Relaxed structures from a DFT study of these cases:
- the reaction Si* + F* + H2(g) → SiH* + HF(g) at a top Si atom (originally bonded to 3 O and 1 F) on α-cristobalite SiO2(101) with 4.9 F per nm²
- the reaction Si* + F* + SiH4(g) → SiH* + SiH3F(g) at a top Si atom (originally bonded to 3 O and 1 F) on α-cristobalite SiO2(101) with 4.9 F per nm²
- a top Si atom (originally bonded to 3 O and 1 F) carrying 1 H (the surface has 1 F fewer) on α-cristobalite SiO2(101) with 4.9 F per nm²

They can include metastable forms and reference structures, such as a clean host or a free molecule. Learned potentials proposed many of the starting structures, and made any amorphous part.

A slab (F7H9O56Si32), relaxed in r2SCAN+rVV10 with the first 40 atoms held:
104
Lattice="12.8567 0 0 -2.0524 12.6918 0 0 0 27.5" pbc="T T F"
H 7.08 2.814 6
H 3.353 5.987 6
H -0.375 9.16 6
H 8.755 12.333 6
H 1.73 0.184 6.474
H 10.859 3.357 6.474
H 7.132 6.53 6.474
H 3.405 9.703 6.474
O 5.86 1.102 7.332
O 2.133 4.275 7.332
O 11.262 7.448 7.332
O 7.535 10.621 7.332
Si 6.589 2.542 7.355
Si 2.862 5.715 7.355
Si -0.866 8.888 7.355
Si 8.264 12.061 7.355
Si 2.254 0.295 7.843
O 9.267 0.518 7.773
Si 11.383 3.467 7.843
O 5.539 3.691 7.773
Si 7.656 6.64 7.843
O 1.812 6.864 7.773
Si 3.929 9.813 7.843
O 10.941 10.037 7.773
O 0 2.816 7.898
O 9.129 5.989 7.898
O 5.402 9.162 7.898
O 1.675 12.335 7.898
Si 5.232 0.017 8.345
O 2.383 1.84 8.29
Si 1.505 3.19 8.345
O 11.512 5.013 8.29
Si 10.634 6.363 8.345
O 7.785 8.186 8.29
Si 6.907 9.536 8.345
O 4.058 11.358 8.29
O 7.806 2.577 8.414
O 4.078 5.75 8.414
O 0.351 8.923 8.414
O 9.481 12.096 8.414
Si 9.104 1.719 8.845
Si 5.376 4.891 8.846
Si 1.649 8.064 8.845
Si 10.779 11.238 8.844
O 10.407 2.674 8.866
O 6.68 5.846 8.865
O 2.953 9.02 8.865
O -0.774 12.192 8.866
O 5.261 0.649 9.832
O 1.539 3.821 9.832
O 10.665 6.991 9.834
O 6.938 10.164 9.834
O 8.905 1.124 10.33
O 5.173 4.296 10.329
O 1.447 7.473 10.331
O 10.576 10.643 10.33
Si 4.703 0.377 11.322
O 0.233 2.114 11.308
Si 0.988 3.545 11.323
O 9.362 5.287 11.322
Si 10.111 6.718 11.324
O 5.644 8.455 11.322
Si 6.385 9.89 11.324
O 1.917 11.627 11.311
O 3.659 1.526 11.745
O -0.06 4.705 11.727
O 9.072 7.881 11.734
O 5.341 11.048 11.733
Si 9.512 1.281 11.821
Si 5.778 4.444 11.822
Si 2.058 7.625 11.821
Si -1.668 10.8 11.818
O 10.982 0.62 11.895
O 7.252 3.787 11.885
O 3.529 6.965 11.887
O -0.198 10.138 11.887
O 9.656 2.835 12.235
O 5.93 6.001 12.233
O 2.203 9.179 12.238
O -1.521 12.355 12.229
Si 12.493 0.997 12.3
Si 8.757 4.166 12.306
Si 5.038 7.335 12.307
Si 1.311 10.514 12.302
O 5.92 0.408 12.384
O 2.192 3.576 12.392
O 11.325 6.754 12.386
O 7.599 9.932 12.386
O 8.527 0.508 12.833
Si 3.493 2.718 12.845
O 4.799 3.676 12.838
Si -0.224 5.906 12.792
O 1.075 6.853 12.834
Si 8.906 9.085 12.796
O 10.205 10.032 12.835
Si 5.174 12.255 12.793
F 12.544 1.56 13.769
F 8.791 4.727 13.775
F 5.073 7.897 13.775
F 1.345 11.086 13.767
H 3.305 2.182 14.192
F -0.427 5.314 14.229
F 8.7 8.497 14.233
F 4.967 11.669 14.231
